Relaxed crystal structures

La3Ru (Pnma), relaxed in r2SCAN:
{"group": "Pnma", "cell": {"a": 7.254, "b": 10.037, "c": 6.844}, "sites": [["La", "4c", 0.0736, 0.25, 0.1305], ["La", "8d", 0.1566, 0.0652, 0.6723], ["Ru", "4c", 0.3733, 0.25, 0.9517]]}

LuRuB2 (Pnma), relaxed in r2SCAN:
{"group": "Pnma", "cell": {"a": 5.788, "b": 5.237, "c": 6.26}, "sites": [["Lu", "4c", 0.0108, 0.25, 0.6665], ["Ru", "4c", 0.1806, 0.25, 0.1808], ["B", "8d", 0.3637, 0.083, 0.4634]]}

Sc3Ru (I-42m), relaxed in r2SCAN:
{"group": "I-42m", "cell": {"a": 10.844, "c": 5.645}, "sites": [["Sc", "8f", 0.358, 0, 0], ["Sc", "8i", 0.0956, 0.0956, 0.2556], ["Sc", "8i", 0.204, 0.204, 0.7056], ["Ru", "8g", 0.2889, 0, 0.5]]}

Sc2RuIn (Fm-3m), relaxed in r2SCAN:
{"group": "Fm-3m", "cell": {"a": 6.725}, "sites": [["Sc", "8c", 0.25, 0.25, 0.25], ["Ru", "4a", 0, 0, 0], ["In", "4b", 0.5, 0.5, 0.5]]}

Sc7Zr10Ru3 (P1), relaxed in r2SCAN:
{"group": "P1", "cell": {"a": 7.868, "b": 7.836, "c": 7.819, "alpha": 89.27, "beta": 102.51, "gamma": 114.42}, "sites": [["Ru", "1a", 0, 0, 0], ["Zr", "1a", 0.8045, 0.6366, 0.0453], ["Sc", "1a", 0.4936, 0.2477, 0.066], ["Zr", "1a", 0.2614, 0.83, 0.1411], ["Ru", "1a", -0.018, 0.404, 0.1994], ["Zr", "1a", 0.7589, 0.0219, 0.224], ["Sc", "1a", 0.5167, 0.6059, 0.2898], ["Zr", "1a", 0.2411, 0.1847, 0.3315], ["Sc", "1a", -0.0289, 0.7975, 0.4044], ["Zr", "1a", 0.7454, 0.3617, 0.4202], ["Ru", "1a", 0.4967, 0.0101, 0.482], ["Zr", "1a", 0.2571, 0.6374, 0.4986], ["Sc", "1a", 0.0402, 0.2358, 0.601], ["Zr", "1a", 0.7497, 0.8571, 0.6558], ["Sc", "1a", 0.503, 0.4228, 0.6908], ["Zr", "1a", 0.2772, 0.0052, 0.7255], ["Sc", "1a", -0.0031, 0.6115, 0.7632], ["Zr", "1a", 0.7387, 0.2, 0.8369], ["Sc", "1a", 0.4755, 0.7543, 0.8924], ["Zr", "1a", 0.1796, 0.3752, 0.9827]]}

Sc3Ru (I-42m), relaxed in PBEsol:
{"group": "I-42m", "cell": {"a": 10.706, "c": 5.597}, "sites": [["Sc", "8f", 0.3568, 0, 0], ["Sc", "8i", 0.0953, 0.0953, 0.2557], ["Sc", "8i", 0.2053, 0.2053, 0.7057], ["Ru", "8g", 0.2886, 0, 0.5]]}

LuSc2Ru (I-42m), relaxed in r2SCAN:
{"group": "I-42m", "cell": {"a": 11.005, "c": 5.761}, "sites": [["Lu", "8f", 0.3523, 0, 0], ["Sc", "8i", 0.0946, 0.0946, 0.26], ["Sc", "8i", 0.2037, 0.2037, 0.6976], ["Ru", "8g", 0.2838, 0, 0.5]]}

Lu3Sc3Ru2 (C2), relaxed in r2SCAN:
{"group": "I2", "cell": {"a": 11.085, "b": 11.083, "c": 5.804, "beta": 89.77}, "sites": [["Lu", "4c", 0.3535, 0, 0.0024], ["Lu", "2a", 0, 0.3548, 0], ["Lu", "2a", 0, 0.6477, 0], ["Lu", "4c", 0.2065, 0.2065, 0.7043], ["Sc", "4c", 0.0966, 0.0974, 0.2607], ["Sc", "4c", 0.908, 0.9085, 0.2617], ["Sc", "4c", 0.7991, 0.7994, 0.6986], ["Ru", "4c", 0.2837, 0.9969, 0.499], ["Ru", "2b", 0, 0.2864, 0.5], ["Ru", "2b", 0, 0.7185, 0.5]]}

La3Ru (I-42m), relaxed in r2SCAN:
{"group": "I-42m", "cell": {"a": 11.893, "c": 6.742}, "sites": [["La", "8f", 0.3586, 0, 0], ["La", "8i", 0.0951, 0.0951, 0.264], ["La", "8i", 0.2, 0.2, 0.6804], ["Ru", "8g", 0.2948, 0, 0.5]]}

LaLuSc4Ru2 (Cm), relaxed in r2SCAN:
{"group": "Cm", "cell": {"a": 5.906, "b": 15.682, "c": 8.395, "beta": 109.88}, "sites": [["La", "4b", 0.174, 0.1713, 0.348], ["Lu", "4b", 0.8268, 0.8256, 0.659], ["Ru", "4b", 0.6407, 0.1395, 0.2894], ["Ru", "4b", 0.3638, 0.8575, 0.7255], ["Sc", "2a", 0.3717, 0, 0.1947], ["Sc", "2a", 0.1674, 0, 0.8177], ["Sc", "4b", 0.7306, 0.0945, 0.0001], ["Sc", "2a", 0.8975, 0, 0.4156], ["Sc", "2a", 0.4969, 0, 0.603], ["Sc", "4b", 0.2999, 0.2028, -0.0065]]}

Sc5MgCoRu (Cm), relaxed in r2SCAN:
{"group": "Cm", "cell": {"a": 5.513, "b": 15.507, "c": 8.021, "beta": 110.24}, "sites": [["Sc", "4b", 0.179, 0.1787, 0.358], ["Sc", "4b", 0.827, 0.8192, 0.6452], ["Co", "4b", 0.6611, 0.1511, 0.2936], ["Ru", "4b", 0.3621, 0.8574, 0.7149], ["Mg", "2a", 0.3643, 0, 0.205], ["Sc", "2a", 0.162, 0, 0.8192], ["Sc", "4b", 0.7572, 0.0959, 0.0106], ["Mg", "2a", 0.9269, 0, 0.4073], ["Sc", "2a", 0.5183, 0, 0.6033], ["Sc", "4b", 0.3053, 0.2047, 0.011]]}

Sc2RuIn (P4/mmm), relaxed in r2SCAN:
{"group": "P4/mmm", "cell": {"a": 3.297, "c": 7.113}, "sites": [["Ru", "1a", 0, 0, 0], ["In", "1b", 0, 0, 0.5], ["Sc", "2h", 0.5, 0.5, 0.2117]]}
